Relaxed surfaces of Ti2In6O13 (R-3)

Miller indices refer to the conventional cell with roughly a = 8.2 Å, c = 14.9 Å. A slab's termination, or an adsorbate's site, needn't be the most stable one. Unless it was free, the lattice is the bulk crystal's, which may come from another functional.

A (11-23) slab (24 In, 52 O and 8 Ti atoms), relaxed in r2SCAN:
84
Lattice="6.8726 0 0 -1.97 13.3464 0 0 0 26.4689" pbc="T T F"
O 0.983 11.049 7.324
O 3.841 9.547 7.352
O -1.677 12.337 7.459
In 3.226 11.592 7.62
O 2.033 13.28 7.688
O 5.595 2.952 7.99
Ti 0.008 12.593 7.972
O 1.877 1.302 8.148
O 0.356 5.055 8.232
O 4.047 6.754 8.343
In 5.125 4.975 8.45
In 3.93 1.808 8.454
In 0.74 2.939 8.538
O 3.065 4.008 8.671
In 2.093 6.032 8.659
Ti 3.94 8.735 8.87
In 0.751 9.876 9.017
O 1.87 8.066 9.176
O -1.146 9.049 9.467
O 2.886 10.538 9.468
O 0.032 11.9 9.679
O 3.895 1.866 10.573
O 0.87 3.298 10.618
O 5.189 4.756 10.586
O 1.994 5.629 10.82
In 3.215 3.895 10.891
O 3.704 8.596 11.104
Ti -0.006 5.06 11.3
In 1.896 7.664 11.414
O -0.13 6.91 11.484
In 3.101 10.771 11.515
In -1.165 8.753 11.633
O 0.975 9.734 11.664
In 0.033 11.916 11.746
O 2.105 12.62 11.84
O 5.114 10.9 12.092
Ti 3.952 1.074 12.257
O 1.868 0.521 12.497
In 0.755 2.274 12.475
O 2.9 2.982 12.732
O 5.688 1.507 12.785
O -0.019 4.338 12.927
O 1.944 7.578 13.542
O -0.975 8.934 13.737
O 3.11 10.409 13.684
In 1.17 9.641 13.993
O 0.057 11.395 13.972
Ti 4.846 10.842 14.212
O 3.684 1.016 14.377
O 4.723 12.642 14.629
In 1.892 -0.001 14.722
O 0.95 2.182 14.805
In 3.09 3.162 14.836
In 5.697 1.145 14.954
O 2.055 5.005 14.985
In 0.029 4.251 15.055
Ti 1.931 6.855 15.169
O 5.093 3.319 15.365
O -0.069 6.286 15.649
In 5.583 8.02 15.578
O 3.609 7.16 15.883
O 1.055 8.618 15.851
O 4.903 10.049 15.895
O 1.893 0.015 16.79
O 5.912 1.377 17.001
O 3.071 2.867 17.002
O 0.055 3.85 17.293
In 1.174 2.04 17.452
Ti 4.858 3.181 17.599
In -0.168 5.883 17.81
O -1.14 7.908 17.797
In 1.185 8.976 17.931
In 3.673 6.941 18.019
In 4.867 10.107 18.015
O 4.751 5.162 18.126
O 1.569 6.86 18.237
O 0.048 10.614 18.321
O 3.202 8.964 18.479
Ti -0.053 12.669 18.497
In 5.572 0.323 18.848
O 4.795 11.982 18.781
O 1.632 12.925 19.01
O 0.942 0.867 19.145
O 4.957 2.368 19.117

A (21-34) slab (30 In, 65 O and 10 Ti atoms), relaxed in r2SCAN:
105
Lattice="6.8726 0 0 2.9326 19.3796 0 0 0 24.0681" pbc="T T F"
O 5.97 1.941 7.003
O 2.265 0.212 7.255
O 3.559 17.495 7.331
In 0.165 0.178 7.448
O 2.192 6.962 7.447
In 4.011 1.22 7.51
O 8.862 14.501 7.523
In 2.871 5.122 7.569
O 5.144 13.616 7.553
O 3.82 3.282 7.722
O 5.119 5.479 7.672
O 7.776 12.273 7.661
Ti 5.976 3.8 7.764
O 0.863 4.2 7.818
In 3.196 12.858 7.813
O 6.761 15.955 7.779
O 7.944 18.686 7.845
O 3.798 10.843 7.885
In 5.548 17.54 7.919
Ti 6.839 13.884 8.011
In 8.798 16.44 8.031
In 1.977 7.741 9.311
In 5.144 6.691 9.407
O 4.041 8.375 9.446
Ti 3.932 10.333 9.543
O 0.226 0.341 9.581
O 5.88 3.602 9.59
In 7.623 11.497 9.581
O 3.903 1.171 9.705
O 3.065 5.253 9.846
O 2.883 12.21 9.841
O 6.904 13.627 9.832
O 7.152 6.568 9.948
O 1.815 9.71 9.911
O 5.693 18.228 9.915
O 5.708 10.746 10.047
In 3.874 3.239 10.082
In 0.898 4.459 10.073
O 8.797 16.861 10.125
In 8.078 18.882 10.051
Ti 1.905 0.71 10.244
O 1.835 2.572 10.227
O 5.165 6.422 11.579
O 2.032 7.464 11.716
O 3.69 10.483 11.723
In 3.092 12.667 11.856
In 6.884 13.831 11.91
O 8.969 14.588 11.885
Ti 8.778 16.386 11.939
In 5.57 17.545 11.949
O 1.855 0.282 11.963
O 7.835 11.683 12.034
O 7.72 18.342 12.014
O 4.011 3.705 12.106
O 1.077 5.024 12.055
In 3.228 5.822 12.119
Ti 6.892 6.981 12.129
O 6.702 8.779 12.183
In 1.913 9.536 12.158
In 5.706 10.7 12.212
O 5.108 12.884 12.345
O 6.766 15.903 12.352
O 3.632 16.945 12.49
O 4.03 1.415 13.841
Ti 3.96 3.277 13.824
O 6.874 6.505 13.944
In 1.991 0.748 13.986
In 0.72 4.484 14.017
O 3.09 12.621 14.021
In 7.9 18.908 13.995
O 8.518 16.798 14.12
O 3.105 5.139 14.153
O 1.894 9.739 14.236
O 5.915 11.156 14.227
O 6.983 13.656 14.157
O 5.733 18.114 14.222
O 1.962 2.816 14.363
O 6.858 0.385 14.478
O 5.639 3.646 14.487
In 8.048 11.87 14.487
Ti 4.866 13.034 14.525
O 4.757 14.992 14.622
In 3.653 16.675 14.661
In 6.821 15.626 14.757
In 6.872 6.926 16.038
In 3.25 5.826 16.149
Ti 1.958 9.483 16.057
O 0.854 4.681 16.223
O 5 12.524 16.183
O 7.935 19.166 16.25
Ti 6.762 0.187 16.304
O 2.045 0.705 16.346
O 2.036 7.412 16.29
In 5.601 10.508 16.255
O 7.895 11.093 16.407
O 3.678 17.887 16.396
O 6.808 8.865 16.545
O 3.654 9.751 16.515
In 5.927 18.245 16.499
In 1.854 2.767 16.558
In 5.7 3.808 16.62
O 6.605 16.405 16.621
O 5.238 5.872 16.737
O 3.6 3.775 16.813
O 6.768 2.046 17.065
